Relaxed structures: Pm-3n Nb3Te(100) on I4/mcm Ba3TiS5(001)

5 cells of Nb3Te(100) on 2 of Ba3TiS5(001), with [012] along [110]; the film is strained by +1.5% and +1.5% in the plane and −0.6% along its normal. The learned potential PET-MAD placed the film on the substrate, for up to three pairs of terminations. DFT then relaxed up to 6 Å on each side of the interface, with the rest of the substrate held and the rest of the film rigid, and the same atoms of each slab alone.

The interface (36 Ba, 75 Nb, 60 S, 25 Te and 12 Ti atoms), relaxed in r2SCAN+rVV10:
208
Lattice="8.4275 8.4275 0 -8.4275 8.4275 0 0 0 50.4" pbc="T T F"
S 3.976 4.101 7.67
S 3.977 12.528 7.67
Ba -4.958 6.873 7.946
Ba 3.47 6.873 7.946
Ba 1.349 3.05 8.057
Ba 1.348 11.477 8.057
S -5.768 9.343 9.809
S 2.66 9.343 9.809
S 1.265 5.568 9.851
S 1.265 13.995 9.851
S -1.123 2.8 9.996
S -1.123 11.228 9.996
S -2.869 7.115 10.06
S 5.559 7.115 10.06
Ti 0.04 4.239 11.237
Ti -4.267 8.4 11.243
Ti 4.16 8.4 11.243
Ti 0.041 12.666 11.237
Ba -4.102 4.189 11.261
Ba -4.102 12.616 11.261
Ba -0.039 8.429 11.549
Ba 8.389 8.429 11.549
S 1.359 3.022 12.604
S -3.065 9.736 12.602
S 5.363 9.736 12.602
S 1.359 11.449 12.604
S -1.237 5.414 12.673
S -5.434 7.146 12.684
S 2.994 7.146 12.684
S -1.237 13.841 12.673
S 0 0 14.738
Ba -1.36 2.854 14.738
S -4.214 4.214 14.738
S 4.214 4.214 14.738
Ba 1.36 5.574 14.738
Ba -2.854 7.067 14.738
Ba 5.574 7.067 14.738
S 0 8.427 14.738
Ba -5.574 9.787 14.738
Ba 2.854 9.787 14.738
Ba -1.36 11.281 14.738
Ba 1.36 14.001 14.738
S 1.257 2.957 16.845
S -1.257 5.47 16.845
S -5.47 7.171 16.845
S 2.957 7.171 16.845
S -2.957 9.684 16.845
S 5.47 9.684 16.845
S 1.257 11.385 16.845
S -1.257 13.898 16.845
Ba 0 0 18.204
Ba -4.214 4.214 18.204
Ti 0 4.214 18.204
Ba 4.214 4.214 18.204
Ti -4.214 8.427 18.204
Ba 0 8.427 18.204
Ti 4.214 8.427 18.204
Ti 0 12.641 18.204
S -1.257 2.957 19.564
S 1.257 5.47 19.564
S -2.957 7.171 19.564
S 5.47 7.171 19.564
S -5.47 9.684 19.564
S 2.957 9.684 19.564
S -1.257 11.385 19.564
S 1.257 13.898 19.564
S 0 0 21.672
Ba 1.36 2.854 21.672
S -4.214 4.214 21.672
S 4.214 4.214 21.672
Ba -1.36 5.574 21.672
Ba -5.574 7.067 21.672
Ba 2.854 7.067 21.672
S 0 8.427 21.672
Ba -2.854 9.787 21.672
Ba 5.574 9.787 21.672
Ba 1.36 11.281 21.672
Ba -1.36 14.001 21.672
S 1.245 5.437 23.726
S -1.19 11.438 23.744
S -1.178 2.917 23.814
S -3.046 7.171 23.768
S 5.401 7.185 23.8
S -5.492 9.68 23.752
S 2.937 9.654 23.758
S 1.285 13.919 23.781
Ba -0.066 8.399 24.867
Ba 8.387 8.403 24.887
Ba 4.278 12.573 24.884
Ba -4.187 12.656 24.892
Ti 0.065 4.211 25.212
Ti 4.123 8.412 25.227
Ti -4.244 8.472 25.185
Ti 0.028 12.688 25.193
S -2.908 9.852 26.313
S -1.275 5.572 26.368
S -1.202 14.064 26.445
S 2.669 7.235 26.543
S 5.331 9.797 26.495
S 1.438 11.522 26.534
S 1.506 3.154 26.624
S -5.641 7.431 26.655
Ba 2.955 9.669 28.481
Ba 1.17 13.987 28.471
Ba 0.779 5.529 28.644
Ba -4.979 9.866 28.569
S -3.494 12.853 30.016
S 3.303 12.412 30.102
Nb -4.55 6.619 30.913
Nb 5.456 10.527 30.932
Nb -1.328 13.723 30.934
Nb 2.713 3.684 31.123
Nb 0.769 8.74 31.072
Te 1.957 6.327 31.908
Te 6.917 8.039 31.881
Te 0.04 11.353 31.938
Te -4.862 9.462 32.002
Te -2.769 4.686 32.081
Nb 0.636 1.648 32.196
Nb -7.01 7.449 32.19
Nb 3.938 8.452 32.215
Nb 2.993 10.866 32.218
Nb 2.131 13.412 32.229
Nb -0.02 4.144 32.285
Nb 4.763 5.8 32.274
Nb -0.915 6.78 32.269
Nb -1.92 9.14 32.253
Nb -2.898 11.685 32.257
Nb -4.097 6.969 33.383
Nb 6.003 10.496 33.385
Nb -0.765 13.862 33.419
Nb 2.698 3.694 33.494
Nb 0.989 8.768 33.475
Nb 0.6 5.822 34.736
Nb 3.078 6.678 34.748
Nb 5.615 7.53 34.704
Nb 8.104 8.354 34.676
Nb -6.169 9.154 34.706
Nb -3.674 9.994 34.736
Nb -1.12 10.87 34.717
Nb 1.367 11.726 34.731
Nb 3.912 12.561 34.709
Te 0.144 2.85 34.767
Nb -1.969 4.968 34.781
Te -1.551 7.915 34.782
Te 3.525 9.637 34.768
Te -3.216 12.978 34.78
Te 1.813 14.67 34.768
Nb -4.092 7.07 36.035
Nb 6.032 10.45 36.04
Nb -0.729 13.829 36.036
Nb 2.675 3.702 36.07
Nb 0.976 8.775 36.06
Nb 0.564 1.602 37.344
Nb -0.28 4.138 37.344
Te -3.23 4.556 37.342
Nb 4.776 5.823 37.344
Te 1.827 6.241 37.342
Nb -1.122 6.658 37.344
Nb -7.022 7.509 37.344
Te 6.883 7.926 37.342
Nb 3.935 8.344 37.344
Nb -1.966 9.194 37.344
Te -4.915 9.612 37.342
Nb 3.091 10.88 37.344
Te 0.141 11.297 37.342
Nb -2.807 11.715 37.344
Nb 2.249 13.4 37.344
Nb 2.669 3.712 38.682
Nb -4.073 7.083 38.682
Nb 0.983 8.769 38.682
Nb 6.04 10.454 38.682
Nb -0.702 13.825 38.682
Te 0.141 2.869 39.848
Te -1.544 7.925 39.848
Te 3.512 9.611 39.848
Te -3.23 12.982 39.848
Te 1.827 14.667 39.848
Nb -1.968 4.976 39.98
Nb 0.563 5.819 39.98
Nb 3.088 6.662 39.98
Nb 5.62 7.504 39.98
Nb 8.145 8.347 39.98
Nb -6.179 9.19 39.98
Nb -3.654 10.033 39.98
Nb -1.122 10.875 39.98
Nb 1.403 11.718 39.98
Nb 3.934 12.561 39.98
Nb 2.669 3.708 41.363
Nb -4.073 7.079 41.363
Nb 0.983 8.765 41.363
Nb 6.04 10.45 41.363
Nb -0.702 13.821 41.363
Nb 0.54 1.661 42.329
Nb -0.261 4.081 42.327
Nb 4.795 5.767 42.327
Nb -1.146 6.718 42.329
Nb -7.003 7.452 42.327
Nb 3.91 8.403 42.329
Nb -1.946 9.138 42.327
Nb 3.11 10.823 42.327
Nb -2.831 11.774 42.329
Nb 2.225 13.459 42.329
Te -3.227 4.548 42.708
Te 1.83 6.233 42.708
Te 6.886 7.919 42.708
Te -4.912 9.604 42.708
Te 0.144 11.29 42.708

The strained slab of Pm-3n Nb3Te(100) alone (75 Nb and 25 Te atoms), relaxed in r2SCAN+rVV10:
100
Lattice="8.4275 8.4275 0 -8.4275 8.4275 0 0 0 25.6" pbc="T T F"
Nb 2.761 3.755 6.983
Nb -4.26 7.042 6.974
Nb 1.056 8.813 6.985
Nb 5.836 10.41 6.974
Nb -0.879 13.79 6.983
Te -3.221 4.574 7.919
Te 1.796 6.249 7.924
Te 6.887 7.947 7.924
Te -4.93 9.622 7.922
Te 0.118 11.312 7.928
Nb 0.536 1.645 8.181
Nb -0.275 4.112 8.186
Nb 4.77 5.797 8.179
Nb -1.156 6.714 8.184
Nb -7.007 7.474 8.182
Nb 3.897 8.398 8.178
Nb -1.972 9.174 8.178
Nb 3.086 10.843 8.18
Nb -2.856 11.773 8.183
Nb 2.227 13.445 8.181
Nb 2.643 3.72 9.4
Nb -4.102 7.084 9.396
Nb 0.955 8.777 9.402
Nb 6.016 10.461 9.394
Nb -0.733 13.832 9.398
Nb -2.006 4.982 10.65
Te 0.118 2.878 10.717
Nb 0.552 5.83 10.651
Nb 3.051 6.671 10.662
Nb 5.606 7.515 10.658
Te -1.573 7.934 10.718
Nb 8.105 8.357 10.654
Nb -6.188 9.194 10.651
Te 3.49 9.622 10.722
Nb -3.694 10.04 10.656
Nb -1.136 10.887 10.656
Nb 1.366 11.721 10.661
Nb 3.921 12.572 10.655
Te -3.257 12.991 10.723
Te 1.802 14.676 10.72
Nb 2.647 3.722 11.998
Nb -4.101 7.09 11.996
Nb 0.962 8.779 11.997
Nb 6.013 10.463 11.996
Nb -0.73 13.834 11.997
Nb 0.538 1.61 13.289
Nb -0.306 4.146 13.29
Te -3.255 4.564 13.287
Nb 4.751 5.832 13.29
Te 1.801 6.249 13.287
Nb -1.147 6.667 13.289
Nb -7.048 7.517 13.29
Te 6.858 7.935 13.287
Nb 3.909 8.352 13.289
Nb -1.991 9.202 13.29
Te -4.941 9.62 13.287
Nb 3.065 10.888 13.29
Te 0.116 11.306 13.287
Nb -2.833 11.723 13.289
Nb 2.224 13.409 13.289
Nb 2.643 3.721 14.627
Nb -4.099 7.092 14.627
Nb 0.958 8.777 14.627
Nb 6.014 10.463 14.627
Nb -0.728 13.834 14.627
Te 0.116 2.877 15.793
Te -1.57 7.933 15.793
Te 3.487 9.619 15.793
Te -3.255 12.99 15.793
Te 1.801 14.675 15.793
Nb -1.993 4.985 15.925
Nb 0.538 5.827 15.925
Nb 3.063 6.67 15.925
Nb 5.594 7.513 15.925
Nb 8.12 8.356 15.925
Nb -6.204 9.198 15.925
Nb -3.679 10.041 15.925
Nb -1.148 10.884 15.925
Nb 1.377 11.727 15.925
Nb 3.909 12.569 15.925
Nb 2.643 3.717 17.308
Nb -4.098 7.088 17.308
Nb 0.958 8.773 17.308
Nb 6.014 10.459 17.308
Nb -0.728 13.83 17.308
Nb 0.514 1.669 18.274
Nb -0.287 4.09 18.272
Nb 4.77 5.775 18.272
Nb -1.171 6.726 18.274
Nb -7.028 7.461 18.272
Nb 3.885 8.411 18.274
Nb -1.972 9.146 18.272
Nb 3.084 10.832 18.272
Nb -2.857 11.782 18.274
Nb 2.2 13.468 18.274
Te -3.252 4.556 18.653
Te 1.804 6.242 18.653
Te 6.861 7.927 18.653
Te -4.938 9.613 18.653
Te 0.119 11.298 18.653

The interface (36 Ba, 75 Nb, 60 S, 25 Te and 12 Ti atoms), relaxed in r2SCAN+rVV10:
208
Lattice="8.4275 8.4275 0 -8.4275 8.4275 0 0 0 50.4" pbc="T T F"
S 3.976 4.101 7.468
S 3.977 12.528 7.468
Ba -4.958 6.873 7.745
Ba 3.47 6.873 7.745
Ba 1.349 3.05 7.856
Ba 1.348 11.477 7.856
S 1.265 5.568 9.649
S -5.768 9.343 9.608
S 2.66 9.343 9.608
S 1.265 13.995 9.649
S -1.123 2.8 9.795
S -1.123 11.228 9.795
S -2.869 7.115 9.859
S 5.559 7.115 9.859
Ti 0.04 4.239 11.036
Ti -4.267 8.4 11.042
Ti 4.16 8.4 11.042
Ti 0.041 12.666 11.036
Ba -4.102 4.189 11.059
Ba -4.102 12.616 11.059
Ba -0.039 8.429 11.348
Ba 8.389 8.429 11.348
S 1.359 3.022 12.402
S -3.065 9.736 12.401
S 5.363 9.736 12.401
S 1.359 11.449 12.402
S -1.237 5.414 12.472
S -5.434 7.146 12.482
S 2.994 7.146 12.482
S -1.237 13.841 12.472
S 0 0 14.536
Ba -1.36 2.854 14.536
S -4.214 4.214 14.536
S 4.214 4.214 14.536
Ba 1.36 5.574 14.536
Ba -2.854 7.067 14.536
Ba 5.574 7.067 14.536
S 0 8.427 14.536
Ba -5.574 9.787 14.536
Ba 2.854 9.787 14.536
Ba -1.36 11.281 14.536
Ba 1.36 14.001 14.536
S 1.257 2.957 16.644
S -1.257 5.47 16.644
S -5.47 7.171 16.644
S 2.957 7.171 16.644
S -2.957 9.684 16.644
S 5.47 9.684 16.644
S 1.257 11.385 16.644
S -1.257 13.898 16.644
Ba 0 0 18.003
Ba -4.214 4.214 18.003
Ti 0 4.214 18.003
Ba 4.214 4.214 18.003
Ti -4.214 8.427 18.003
Ba 0 8.427 18.003
Ti 4.214 8.427 18.003
Ti 0 12.641 18.003
S -1.257 2.957 19.363
S 1.257 5.47 19.363
S -2.957 7.171 19.363
S 5.47 7.171 19.363
S -5.47 9.684 19.363
S 2.957 9.684 19.363
S -1.257 11.385 19.363
S 1.257 13.898 19.363
S 0 0 21.47
Ba 1.36 2.854 21.47
S -4.214 4.214 21.47
S 4.214 4.214 21.47
Ba -1.36 5.574 21.47
Ba -5.574 7.067 21.47
Ba 2.854 7.067 21.47
S 0 8.427 21.47
Ba -2.854 9.787 21.47
Ba 5.574 9.787 21.47
Ba 1.36 11.281 21.47
Ba -1.36 14.001 21.47
S 1.286 5.458 23.542
S -5.475 9.667 23.526
S 2.962 9.716 23.526
S -1.188 11.396 23.507
S -3.048 7.109 23.6
S 5.368 7.205 23.586
S 1.292 13.88 23.579
S -1.136 2.978 23.678
Ba 8.326 8.383 24.643
Ba -4.132 12.661 24.638
Ba -0.029 8.416 24.699
Ba 4.27 12.551 24.725
Ti -4.26 8.437 24.958
Ti 4.111 8.474 25.021
Ti 0.028 12.619 24.961
Ti 0.146 4.267 25.079
S -2.895 9.792 26.089
S -1.293 13.984 26.127
S -1.049 5.65 26.33
S 2.596 7.432 26.334
S 5.377 9.824 26.253
S -5.726 7.434 26.404
S 1.377 11.442 26.36
S 1.679 3.236 26.452
Ba -5.01 9.815 28.232
Ba 1.008 13.957 28.167
Ba 3.192 9.751 28.515
Ba 1.25 5.559 28.565
S 4.346 6.826 29.398
S 3.616 12.773 29.377
Te -1.439 6.006 31.236
Te -6.523 7.601 31.291
Te 0.221 11.014 31.255
Te 3.585 4.131 31.377
Te 5.405 9.499 31.368
Nb -3.542 3.926 31.467
Nb 5.735 6.342 31.466
Nb 3.132 7.261 31.505
Nb -1.922 8.939 31.548
Nb 2.315 13.084 31.511
Nb 1.468 2.123 31.604
Nb -0.924 3.079 31.579
Nb 0.683 8.068 31.577
Nb -0.214 13.952 31.648
Nb -4.418 9.67 31.669
Nb 1.081 5.155 32.56
Nb -3.96 6.809 32.589
Nb 7.823 8.469 32.557
Nb 2.761 10.122 32.558
Nb -2.286 11.857 32.56
Te 0.23 2.592 34.048
Nb -1.857 4.717 33.954
Nb 4.032 5.545 33.991
Nb -1.021 7.211 33.969
Nb 4.863 8.075 33.97
Nb -6.09 8.889 33.984
Nb -0.184 9.759 33.967
Nb 5.713 10.592 33.996
Nb -5.251 11.45 34.01
Nb 0.647 12.257 33.975
Te 3.612 12.696 33.983
Te -1.482 14.401 34.045
Nb 1.494 14.814 33.999
Te 1.926 7.639 34.051
Te -3.107 9.325 34.062
Nb 1.085 5.112 35.229
Nb -3.985 6.776 35.226
Nb 7.815 8.493 35.224
Nb 2.773 10.196 35.22
Nb -2.296 11.867 35.226
Nb 1.505 2.165 36.579
Nb -1.032 3.013 36.58
Nb -3.552 3.85 36.579
Te 3.605 4.274 36.581
Te -1.451 5.959 36.581
Nb 5.71 6.384 36.58
Nb 3.19 7.221 36.579
Te -6.508 7.644 36.581
Nb 0.654 8.069 36.58
Nb -1.866 8.907 36.579
Te 5.291 9.33 36.581
Nb -4.403 9.755 36.58
Te 0.234 11.015 36.581
Nb 2.339 13.126 36.58
Nb -0.181 13.963 36.579
Nb 1.077 5.118 37.886
Nb -3.979 6.803 37.886
Nb 7.819 8.489 37.886
Nb 2.762 10.174 37.886
Nb -2.294 11.86 37.886
Te 0.233 2.59 39.139
Te 1.919 7.647 39.139
Te -3.138 9.332 39.139
Te 3.604 12.703 39.139
Te -1.452 14.389 39.139
Nb -1.871 4.705 39.234
Nb 4.022 5.536 39.231
Nb -1.034 7.221 39.231
Nb 4.87 8.075 39.234
Nb -6.09 8.906 39.231
Nb -0.186 9.761 39.234
Nb 5.708 10.592 39.231
Nb -5.242 11.447 39.234
Nb 0.652 12.277 39.231
Nb 1.5 14.818 39.234
Nb 1.079 5.119 40.505
Nb -3.978 6.804 40.505
Nb 7.821 8.489 40.505
Nb 2.764 10.175 40.505
Nb -2.292 11.861 40.505
Nb 1.458 2.187 41.698
Nb -0.986 3.003 41.699
Nb -3.599 3.872 41.698
Nb 5.756 6.375 41.699
Nb 3.143 7.243 41.698
Nb 0.699 8.06 41.699
Nb -1.913 8.928 41.698
Nb -4.357 9.745 41.699
Nb 2.385 13.117 41.699
Nb -0.228 13.985 41.698
Te 3.603 4.28 41.98
Te -1.454 5.965 41.98
Te -6.51 7.651 41.98
Te 5.288 9.336 41.98
Te 0.232 11.022 41.98
Nb 1.072 5.122 42.929
Nb -3.984 6.807 42.929
Nb 7.814 8.493 42.929
Nb 2.758 10.178 42.929
Nb -2.299 11.864 42.929

The strained slab of Pm-3n Nb3Te(100) alone (75 Nb and 25 Te atoms), relaxed in r2SCAN+rVV10:
100
Lattice="8.4275 8.4275 0 -8.4275 8.4275 0 0 0 25.6" pbc="T T F"
Te 3.617 4.287 6.968
Te -1.439 5.973 6.968
Te -6.496 7.658 6.968
Te 5.302 9.344 6.968
Te 0.246 11.029 6.968
Nb 1.47 2.207 7.335
Nb -0.985 3 7.335
Nb -3.586 3.893 7.335
Nb 5.756 6.371 7.335
Nb 3.156 7.264 7.335
Nb 0.7 8.057 7.335
Nb -1.9 8.949 7.335
Nb -4.356 9.742 7.335
Nb 2.385 13.113 7.335
Nb -0.215 14.006 7.335
Nb 1.088 5.131 8.277
Nb -3.969 6.817 8.277
Nb 7.83 8.502 8.277
Nb 2.773 10.188 8.277
Nb -2.283 11.873 8.277
Nb -1.863 4.721 9.698
Nb 4.036 5.542 9.699
Nb -1.02 7.228 9.699
Nb 4.879 8.091 9.698
Nb -6.077 8.913 9.699
Nb -0.178 9.777 9.698
Nb 5.722 10.599 9.699
Nb -5.234 11.462 9.698
Nb 0.665 12.284 9.699
Nb 1.507 14.833 9.698
Te 0.244 2.603 9.779
Te 1.929 7.659 9.779
Te -3.127 9.345 9.779
Te 3.615 12.716 9.779
Te -1.442 14.401 9.779
Nb 1.087 5.131 10.949
Nb -3.97 6.817 10.949
Nb 7.829 8.502 10.949
Nb 2.772 10.188 10.949
Nb -2.284 11.873 10.949
Nb 1.514 2.18 12.306
Nb -1.023 3.028 12.307
Nb -3.543 3.865 12.306
Te 3.614 4.288 12.309
Te -1.442 5.974 12.309
Nb 5.719 6.399 12.307
Nb 3.199 7.236 12.306
Te -6.499 7.659 12.309
Nb 0.663 8.084 12.307
Nb -1.857 8.922 12.306
Te 5.3 9.345 12.309
Nb -4.394 9.77 12.307
Te 0.243 11.03 12.309
Nb 2.348 13.14 12.307
Nb -0.172 13.978 12.306
Nb 1.086 5.133 13.613
Nb -3.97 6.818 13.613
Nb 7.828 8.504 13.613
Nb 2.772 10.189 13.613
Nb -2.285 11.874 13.613
Te 0.242 2.605 14.866
Te 1.928 7.662 14.866
Te -3.129 9.347 14.866
Te 3.613 12.718 14.866
Te -1.443 14.404 14.866
Nb -1.863 4.72 14.961
Nb 4.032 5.551 14.958
Nb -1.025 7.236 14.958
Nb 4.88 8.091 14.961
Nb -6.082 8.921 14.958
Nb -0.177 9.776 14.961
Nb 5.717 10.607 14.958
Nb -5.233 11.461 14.961
Nb 0.66 12.293 14.958
Nb 1.508 14.832 14.961
Nb 1.088 5.133 16.232
Nb -3.969 6.819 16.232
Nb 7.83 8.505 16.232
Nb 2.773 10.19 16.232
Nb -2.283 11.876 16.232
Nb 1.467 2.201 17.425
Nb -0.977 3.018 17.427
Nb -3.59 3.887 17.425
Nb 5.765 6.389 17.427
Nb 3.152 7.258 17.425
Nb 0.708 8.075 17.427
Nb -1.904 8.944 17.425
Nb -4.348 9.76 17.427
Nb 2.394 13.132 17.427
Nb -0.219 14 17.425
Te 3.612 4.295 17.708
Te -1.445 5.98 17.708
Te -6.501 7.666 17.708
Te 5.297 9.351 17.708
Te 0.241 11.037 17.708
Nb 1.081 5.137 18.656
Nb -3.975 6.822 18.656
Nb 7.823 8.508 18.656
Nb 2.767 10.193 18.656
Nb -2.29 11.879 18.656
